Relaxed structures: amorphous Ge45Sb21Te34

A learned potential made each cell by melting and quenching, and DFT then relaxed it at 0 K.

A cell of the glass, with its volume free (Ge44Sb20Te33), relaxed in r2SCAN+rVV10:
97
Lattice="14.2035 0 0 0 14.2035 0 0 0 14.2035" pbc="T T T"
Ge 9.839 4.63 0.142
Te 12.374 3.333 0.152
Ge 3.168 7.201 0.287
Sb 6.151 12.552 0.265
Ge 1.072 8.631 0.6
Sb 4.956 2.236 0.683
Te 10.62 7.271 0.869
Ge 5.056 8.713 1.175
Sb 1.988 11.079 1.225
Ge 7.475 1.472 1.408
Te 7.551 10.292 1.574
Te 4.083 13.933 1.81
Ge 12.774 6.067 2.052
Ge 6.536 6.777 2.074
Te 1.404 3.53 2.207
Ge 2.978 5.613 2.225
Te 13.257 0.04 2.589
Ge 14.083 8.065 2.644
Te 9.068 3.011 2.93
Sb 3.665 9.713 3.225
Ge 0.35 11.969 3.309
Te 9.73 12.888 3.292
Te 5.23 4.798 3.414
Ge 7.338 14.097 3.416
Ge 3.165 2.266 3.795
Sb 8.538 6.889 4.023
Sb 2.024 7.333 4.002
Ge 13.499 9.875 4.247
Ge 1.025 0.96 4.257
Ge 7.454 10.552 4.255
Te 11.628 5.42 4.441
Te 10.854 9.369 4.441
Ge 11.422 0.576 4.615
Sb 5.607 12.448 4.616
Sb 7.258 2.019 5.047
Te 6.226 8.33 5
Ge 0.199 4.758 5.166
Te 1.765 12.913 5.41
Ge 9.46 11.399 5.61
Te 13.654 2.196 5.96
Sb 4.106 6.01 6.103
Sb 1.362 9.752 6.137
Sb 2.591 3.503 6.285
Te 8.414 5.073 6.388
Ge 12.205 7.568 6.36
Te 11.949 12.885 6.694
Sb 8.779 0.584 6.985
Sb 4.463 1.116 7.248
Sb 6.465 13.083 7.335
Te 14.038 5.674 7.746
Ge 13.926 11.227 7.661
Ge 6.139 5.191 7.809
Ge 10.38 6.324 7.774
Te 2.069 7.505 8.009
Te 8.505 9.246 8.014
Te 11.449 3.843 8.117
Ge 12.878 0.678 8.434
Te 3.768 11.395 8.638
Ge 5.832 2.905 8.731
Te 12.45 9.351 8.806
Ge 0.505 13.197 8.969
Ge 2.88 13.993 9.088
Sb 8.315 2.258 9.335
Te 1.269 2.264 9.502
Ge 10.338 10.883 9.607
Ge 6.938 6.525 9.784
Sb 6.303 9.094 9.781
Ge 9.386 6.911 9.972
Sb 2.439 4.778 10.371
Ge 12.035 4.235 10.659
Te 11.252 0.255 10.908
Ge 4.728 3.47 10.855
Ge 4.909 11.767 11.047
Te 1.289 10.014 11.137
Te 7.511 12.51 11.088
Te 13.7 6.387 11.349
Ge 9.94 9.001 11.259
Ge 0.202 12.388 11.28
Ge 7.404 0.877 11.509
Ge 3.648 13.889 11.491
Te 9.622 4.718 11.623
Ge 11.977 11.954 11.569
Ge 5.793 5.514 11.735
Te 3.787 7.252 11.871
Ge 12.703 2.237 11.987
Ge 0.909 1.85 12.078
Ge 5.111 1.505 12.287
Te 7.569 8.97 12.382
Ge 13.921 8.662 12.757
Sb 1.585 13.712 13.145
Sb 2.207 3.923 13.156
Ge 11.514 9.034 13.215
Sb 4.277 10.602 13.492
Te 9.088 1.156 13.57
Ge 14.179 5.395 13.867
Te 6.779 5.008 14.115
Te 11.45 11.492 14.169

A cell of the glass, with its volume free (Ge46Sb22Te35), relaxed in r2SCAN+rVV10:
103
Lattice="14.6079 0 0 0 14.6079 0 0 0 14.6079" pbc="T T T"
Sb 0.81 10.99 0.053
Ge 6.809 5.503 0.186
Te 14.116 6.609 0.206
Ge 12.732 11.263 1.049
Te 1.23 3.098 1.051
Ge 11.556 7.443 1.143
Ge 6.642 13.846 1.191
Sb 9.871 1.913 1.313
Sb 3.619 8.335 1.331
Te 12.528 0.956 1.382
Ge 5.971 11.412 1.433
Te 6.758 3.086 1.585
Sb 10.096 12.094 2.111
Ge 4.893 0.899 2.263
Ge 8.693 14.335 2.404
Sb 6.97 9.025 2.539
Te 1.966 10.571 2.615
Sb 4.016 12.542 2.856
Te 13.131 4.645 3.17
Te 8.648 6.383 3.216
Sb 12.612 9.243 3.339
Sb 2.261 2.348 3.597
Te 1.864 6.477 3.573
Ge 8.829 10.518 3.863
Ge 7.583 4.002 3.987
Te 13.548 11.946 3.998
Te 1.19 14.353 3.951
Sb 10.705 3.443 4.057
Ge 14.469 7.774 4.745
Ge 11.228 12.983 4.812
Ge 7.956 14.387 4.772
Ge 11.453 0.952 4.865
Ge 5.569 8.967 4.887
Te 5.618 0.928 4.951
Ge 0.009 3.404 4.964
Te 4.975 4.627 4.951
Ge 5.006 11.396 5.025
Ge 10.544 9.15 5.076
Ge 7.419 12.055 5.222
Ge 3.859 7.082 5.311
Ge 9.202 7.116 5.771
Ge 13.263 1.769 6.258
Te 1.229 9.403 6.307
Ge 9.43 0.904 6.377
Sb 11.145 5.296 6.375
Ge 0.505 0.161 6.473
Ge 13.472 6.649 6.727
Te 0.711 4.843 7.112
Sb 7.182 8.926 7.13
Ge 11.67 10.105 7.106
Te 3.567 12.056 7.065
Sb 6.717 5.081 7.205
Ge 11.883 12.691 7.259
Ge 8.319 2.838 7.541
Te 2.605 1.392 7.626
Te 7.761 11.737 7.775
Sb 3.075 6.89 7.934
Ge 13.736 8.906 7.882
Ge 4.896 14.22 7.887
Te 14.429 12.872 8.143
Ge 10.45 3.771 8.422
Ge 12.104 1.924 8.458
Sb 10.37 14.42 8.706
Sb 4.445 4.348 8.78
Te 5.05 8.681 8.976
Te 10.624 8.736 9.153
Te 7.417 1.564 9.718
Ge 10.482 11.37 9.715
Sb 13.947 2.956 10.002
Te 8.066 6.577 10.105
Sb 1.182 0.732 10.172
Ge 13.843 9.156 10.428
Te 4.842 12.841 10.393
Te 1.905 9.925 10.519
Ge 9.904 4.749 10.62
Ge 5.72 5.572 10.777
Te 0.803 5.965 11.009
Te 12.911 11.585 10.97
Ge 8.618 2.904 11.683
Te 2.532 2.731 11.811
Sb 5.228 0.496 11.984
Ge 2.212 7.855 12.049
Ge 13.317 7.165 12.215
Sb 8.707 12.239 12.24
Ge 11.685 5.195 12.281
Ge 4.552 7.132 12.294
Sb 10.913 14.175 12.255
Te 12.78 2.8 12.551
Te 6.339 3.802 12.668
Sb 2.951 11.84 12.693
Te 6.376 8.899 12.822
Te 0.029 14.144 12.85
Ge 9.18 1.192 13.404
Ge 7.283 14.212 13.443
Ge 1.703 1.317 13.837
Te 11.399 9.385 13.799
Ge 4.648 10.294 14.236
Ge 1.437 8.4 14.371
Ge 12.444 13.538 14.37
Te 3.667 14.264 14.367
Te 10.308 5.309 14.49
Te 4.033 5.715 14.491
Sb 8.859 10.56 14.583

A cell of the glass, with its volume free (Ge44Sb20Te33), relaxed in r2SCAN+rVV10:
97
Lattice="14.1985 0 0 0 14.1985 0 0 0 14.1985" pbc="T T T"
Te 6.434 10.437 0.045
Sb 7.434 2.255 0.126
Te 12.745 2.957 0.093
Ge 11.034 4.951 0.306
Ge 8.61 4.707 0.592
Sb 3.343 9.359 0.658
Te 3.217 13.842 1.016
Te 9.817 0.772 1.133
Ge 8.929 12.358 1.209
Ge 12.568 6.483 1.501
Sb 2.306 4.495 1.716
Ge 1.267 7.95 1.777
Sb 0.073 10.359 1.79
Ge 5.825 13.62 1.941
Ge 8.888 8.215 2.279
Sb 5.369 5.637 2.497
Ge 12.995 13.863 2.504
Te 6.252 2.041 2.719
Ge 14.117 5.015 2.687
Ge 7.996 5.97 2.697
Ge 2.443 11.791 2.69
Ge 4.562 8.195 2.751
Ge 11.054 12.269 2.79
Ge 11.25 8.046 2.857
Sb 13.04 2.521 3.145
Te 2.326 2.233 3.492
Ge 12.277 10.184 3.504
Te 10.19 3.029 3.574
Te 8.321 10.207 3.991
Ge 5.723 9.956 4.174
Te 2.324 8.076 4.323
Te 4.834 12.485 4.319
Te 0.622 13.159 4.283
Ge 0.907 5.777 4.763
Ge 11.01 6.923 5.031
Sb 8.943 5.224 5.09
Ge 2.541 4.027 5.449
Te 10.557 13.144 5.359
Ge 7.763 12.799 5.486
Te 4.838 5.193 5.731
Ge 12.683 10.134 5.973
Ge 13.154 6.354 6.134
Te 13.247 2.138 6.239
Te 7.113 1.159 6.301
Sb 10.12 1.703 6.369
Sb 10.245 8.931 6.675
Te 5.185 9.197 6.684
Sb 7.55 7.538 6.757
Sb 0.237 8.459 7.104
Ge 13.156 12.309 7.112
Ge 6.282 3.692 7.421
Te 2.135 0.477 7.455
Ge 12.865 4.418 7.572
Ge 2.249 3.082 7.712
Ge 5.113 11.702 7.96
Te 7.803 11.985 8.104
Sb 10.285 4.495 8.246
Te 1.415 11.486 8.236
Ge 13.771 0.421 8.617
Sb 7.451 5.628 9.005
Sb 10.878 7.412 9.031
Ge 7.547 0.444 9.113
Ge 0.559 4.26 9.109
Te 3.413 6.776 9.096
Ge 4.279 0.175 9.165
Te 10.393 0.49 9.219
Te 4.391 3.035 9.207
Te 11.834 11.32 9.356
Sb 13.448 8.601 9.8
Ge 1.037 6.435 10.223
Sb 8.917 9.247 10.338
Te 4.559 10.636 10.377
Sb 0.193 12.534 10.534
Te 13.852 2.331 10.585
Sb 10.511 3.013 10.724
Te 7.714 3.212 10.963
Ge 7.156 7.313 10.988
Ge 4.737 8.063 10.956
Te 2.681 0.097 11.315
Ge 7.466 11.356 11.866
Te 6.485 13.826 12.086
Te 11.44 6.167 12.201
Te 1.542 10.502 12.356
Ge 1.484 6.101 12.644
Ge 10.254 9.329 12.717
Ge 4.114 12.584 12.805
Te 4.756 3.661 12.927
Te 9.981 12.014 12.893
Ge 3.552 7.45 13.078
Ge 11.493 0.74 13.153
Sb 1.91 3.471 13.302
Ge 7.564 6.44 13.268
Sb 13.175 9.823 13.354
Ge 13.584 7.165 13.538
Ge 5.284 5.997 14.029
Ge 8.327 8.623 14.161
Te 13.649 13.599 14.16

A cell of the glass, with its volume free (Ge46Sb22Te35), relaxed in r2SCAN+rVV10:
103
Lattice="14.5746 0 0 0 14.5746 0 0 0 14.5746" pbc="T T T"
Te 13.309 2.394 0.234
Ge 7.387 6.638 0.224
Sb 12.968 12.538 0.172
Te 4.825 7.549 0.422
Ge 3.652 1.288 0.88
Te 11.785 9.039 1.033
Ge 6.013 12.827 0.957
Ge 11.023 6.272 1.129
Te 9.095 12.756 1.091
Te 1.453 9.143 1.404
Te 13.694 5.779 1.503
Ge 6.826 4.561 1.756
Te 7.984 8.843 1.776
Ge 2.526 11.697 1.805
Sb 2.984 5.365 2.091
Sb 8.379 2.396 2.16
Ge 11.103 11.366 2.257
Te 0.257 13.304 2.352
Sb 5.786 10.546 2.532
Te 1.946 2.694 2.662
Ge 13.768 9.229 2.819
Te 4.849 14.309 2.967
Ge 5.183 5.012 3.55
Ge 14.016 6.945 3.803
Te 10.488 14.439 3.813
Te 10.034 6.01 3.921
Ge 13.436 11.556 3.884
Ge 6.757 1.265 4.023
Te 12.805 3.096 4.006
Ge 9.996 3.256 4.22
Ge 1.718 6.216 4.363
Ge 7.48 11.596 4.395
Te 9.891 10.362 4.582
Sb 2.528 10.642 4.692
Ge 5.134 2.962 4.917
Ge 12.384 5.595 5.033
Ge 6.692 6.353 5.085
Ge 2.709 2.522 5.21
Ge 11.471 12.471 5.209
Sb 8.151 14.052 5.484
Te 2.822 8.094 5.87
Sb 1.333 0.401 6.123
Ge 1.798 4.582 6.214
Te 0.307 11.616 6.173
Ge 13.574 1.848 6.317
Sb 4.22 12.252 6.412
Ge 6.413 10.716 6.472
Sb 9.3 2.149 6.738
Ge 6.034 8.231 6.704
Te 6.107 4.423 6.965
Ge 12.248 5.112 7.405
Ge 14.375 3.862 7.479
Ge 9.794 4.647 7.594
Te 5.592 0.573 7.742
Ge 11.576 1.105 7.695
Ge 3.632 5.467 7.713
Sb 11.983 9.494 7.767
Te 11.508 13.017 7.795
Te 8.313 7.37 7.868
Sb 0.822 9.332 8.342
Ge 7.566 11.2 8.613
Ge 1.762 1.009 8.752
Ge 12.466 7.056 8.837
Ge 9.407 9.518 8.796
Ge 7.868 0.964 8.983
Te 4.454 8.034 8.985
Sb 3.203 11.745 9.058
Te 14.448 13.957 9.555
Ge 3.819 14.337 9.56
Te 0.354 6.863 9.709
Ge 8.491 13.192 9.782
Sb 0.682 3.224 9.924
Te 3.553 3.987 9.912
Te 13.347 10.481 10.041
Sb 11.854 2.387 10.269
Sb 9.575 4.235 10.255
Sb 5.553 10.523 10.38
Ge 10.969 6.505 10.724
Ge 10.762 12.71 10.694
Sb 5.662 6.076 10.827
Te 6.82 2.228 11.091
Ge 9.768 8.643 11.051
Ge 10.795 0.388 11.84
Te 7.374 8.245 11.979
Te 7.115 13.026 12.022
Sb 4.576 0.318 12.114
Te 2.661 9.123 12.078
Ge 0.21 14.354 12.097
Sb 10.801 10.611 12.59
Te 1.977 1.612 12.729
Ge 3.794 6.806 12.694
Ge 11.959 3.632 12.873
Te 12.466 6.266 12.856
Te 0.379 11.82 12.892
Sb 8.53 1.218 13.218
Te 1.594 5.548 13.201
Ge 4.866 10.264 13.265
Ge 12.74 0.301 13.406
Ge 0.48 8.046 13.468
Sb 8.154 10.785 13.819
Te 9.535 3.837 13.954
Sb 3.642 12.601 14.025
Te 5.244 3.315 14.547

A cell of the glass, with its volume free (Ge44Sb20Te33), relaxed in r2SCAN+rVV10:
97
Lattice="14.1912 0 0 0 14.1912 0 0 0 14.1912" pbc="T T T"
Ge 0.137 0.802 0.124
Te 8.255 3.425 0.208
Ge 14.085 3.382 0.216
Ge 9.041 6.052 0.246
Ge 2.52 14.145 0.236
Ge 7.092 7.504 0.548
Ge 10.656 2.271 0.883
Ge 6.632 1.407 1.318
Te 0.531 10.322 1.343
Te 2.161 6.615 1.365
Ge 7.251 9.887 1.428
Te 4.528 9.975 1.643
Te 10.826 10.698 1.626
Te 8.682 14.044 2.116
Te 5.819 5.944 2.197
Ge 14.01 7.778 2.22
Te 13.126 0.276 2.421
Te 2.779 2.718 2.359
Ge 9.966 6.193 2.538
Ge 11.213 4.057 2.587
Sb 2.639 12.747 2.645
Te 13.791 4.292 2.692
Ge 10.348 8.569 3.229
Sb 13.09 11.531 3.316
Ge 4.183 7.789 3.358
Ge 5.201 2.437 3.486
Te 5.386 12.808 3.54
Ge 8.147 9.597 3.887
Sb 1.461 0.642 4.217
Sb 8.227 5.918 4.572
Sb 8.091 3.025 4.737
Ge 6.093 8.633 4.802
Te 10.986 3 5.022
Te 12.155 9.222 5.003
Sb 2.444 10.026 5.065
Ge 5.011 10.855 5.356
Te 4.139 0.87 5.525
Te 4.461 4.849 5.543
Te 8.182 13.934 5.621
Te 0.691 6.722 6.118
Sb 8.974 10.967 6.14
Sb 10.469 5.74 6.522
Te 12.233 13.484 6.511
Ge 3.009 2.977 6.734
Sb 1.085 11.943 6.691
Sb 0.427 3.911 6.808
Ge 10.224 0.875 7.101
Ge 6.562 7.705 7.092
Sb 3.142 8.063 7.083
Ge 7.71 3.361 7.412
Ge 6.502 11.213 7.351
Ge 12.647 7.715 7.464
Ge 6.122 5.28 7.56
Te 9.168 8.224 7.614
Ge 7.077 13.572 8.063
Ge 13.926 9.941 8.232
Sb 3.325 12.331 8.4
Ge 9.945 3.672 8.531
Ge 6.246 1.635 8.597
Ge 12.443 11.919 8.67
Ge 5.813 9.307 8.835
Te 13.352 1.478 8.925
Ge 3.994 2.512 8.965
Ge 9.311 13.881 9.113
Ge 0.845 4.647 9.36
Sb 3.225 9.675 9.457
Ge 4.902 4.686 9.637
Te 2.857 6.269 9.929
Te 12.994 6.183 9.986
Te 10.221 11.636 10.016
Ge 13.759 13.402 10.238
Te 8.832 5.538 10.267
Ge 2.027 13.297 10.503
Ge 2.809 1.404 10.805
Te 9.586 1.624 10.883
Ge 7.233 8.877 10.869
Te 14.157 10.02 10.918
Ge 6.995 1.907 10.99
Sb 0.533 2.722 11.146
Te 6.491 11.359 11.528
Sb 6.532 4.447 11.777
Ge 0.391 7.496 11.863
Ge 10.577 6.248 12.415
Te 5.424 7.479 12.611
Te 9.731 9.208 12.635
Te 12.681 13.646 12.685
Te 2.57 12.093 12.769
Sb 6.307 0.227 12.983
Ge 3.898 1.425 13.002
Te 11.797 3.715 13.026
Sb 1.698 4.895 13.139
Ge 12.288 10.141 13.47
Ge 8.151 11.149 13.55
Sb 3.031 8.676 13.718
Sb 9.351 13.541 13.661
Sb 4.221 3.807 13.994
Te 12.768 7.443 13.979

A cell of the glass, with its volume free (Ge46Sb22Te35), relaxed in r2SCAN+rVV10:
103
Lattice="14.6602 0 0 0 14.6602 0 0 0 14.6602" pbc="T T T"
Te 12.789 2.855 0.397
Sb 6.847 12.565 0.624
Sb 0.904 2.22 0.75
Ge 8.528 6.641 1.098
Te 11.572 13.375 1.145
Ge 6.685 5.061 1.33
Ge 14.291 13.134 1.26
Ge 12.53 9.37 1.375
Sb 1.398 5.029 1.51
Sb 7.916 2.7 1.666
Ge 10.606 10.885 1.67
Te 5.986 9.882 1.848
Te 3.128 13.177 2.079
Ge 14.427 10.75 2.219
Sb 1.83 8.999 2.496
Sb 12.186 7.044 2.69
Ge 12.095 2.796 2.932
Sb 4.993 6.393 2.893
Ge 3.622 1.951 3.032
Ge 3.762 10.816 3
Te 8.141 13.434 3.1
Te 0.094 0.164 3.204
Sb 9.484 7.767 3.28
Ge 9.735 3.435 3.537
Te 6.2 1.984 3.787
Te 3.026 4.575 3.84
Ge 9.779 11.558 3.879
Sb 14.377 3.637 4.142
Ge 12.108 0.725 4.423
Ge 11.725 12.902 4.65
Ge 9.055 5.543 4.658
Ge 1.97 13.308 4.7
Ge 5.489 13.709 4.677
Te 13.799 11.31 4.766
Ge 6.592 5.853 4.976
Sb 13.216 7.959 5.329
Te 9.662 1.621 5.422
Te 3.283 0.876 5.531
Te 4.331 11.192 5.481
Ge 13.634 5.402 5.981
Te 14.007 1.585 6.171
Te 6.549 8.132 6.282
Sb 9.038 10.354 6.287
Te 5.286 4.232 6.591
Ge 2.711 6.994 6.724
Ge 10.047 5.896 6.863
Ge 10.958 8.238 6.861
Te 6.933 14.269 6.909
Sb 11.793 3.902 7.112
Te 10.687 12.762 7.067
Te 1.077 4.93 7.525
Te 1.049 8.985 7.543
Ge 0.986 13.436 7.847
Sb 6.917 11.82 8.152
Ge 4.437 6.071 8.415
Sb 8.322 4.665 8.485
Ge 6.82 6.88 8.629
Ge 3.964 2.062 8.665
Ge 12.192 0.445 8.816
Te 3.1 12.095 8.799
Ge 11.83 8.876 9.113
Ge 11.203 11.406 9.337
Te 1.547 0.925 9.524
Ge 12.317 4.56 9.646
Ge 14.187 8.342 9.689
Te 9.564 0.596 9.802
Te 8.046 8.853 9.912
Te 13.281 12.916 10.15
Sb 0.032 5.726 10.203
Te 5.441 0.319 10.313
Te 3.695 4.287 10.254
Sb 8.694 12.504 10.299
Ge 10.056 5.2 10.423
Ge 1.222 10.111 10.463
Ge 10.275 7.631 10.619
Ge 3.069 13.769 10.822
Te 12.949 2.28 10.87
Te 2.903 8.059 10.882
Sb 6.706 4.006 11.772
Sb 10.547 1.509 12.43
Ge 9.31 4.027 12.496
Ge 6.084 1.532 12.566
Te 5.28 11.525 12.61
Sb 6.155 7.692 12.656
Te 10.48 11.158 12.661
Sb 2.264 2.844 12.874
Ge 12.035 13.562 12.99
Ge 2.035 7.08 13.135
Ge 10.485 7.719 13.072
Te 14.167 6.418 13.347
Te 1.141 10.92 13.279
Sb 12.735 9.094 13.367
Ge 2.95 13.02 13.386
Te 8.021 0.066 13.486
Te 0.091 14.264 13.563
Ge 5.599 5.331 13.832
Ge 3.136 5.077 14.05
Ge 8.332 8.402 14.087
Ge 4.828 9.462 14.119
Te 4.251 1.471 14.404
Sb 10.532 5.395 14.469
Ge 2.428 9.05 14.544
Ge 8.804 10.782 14.65
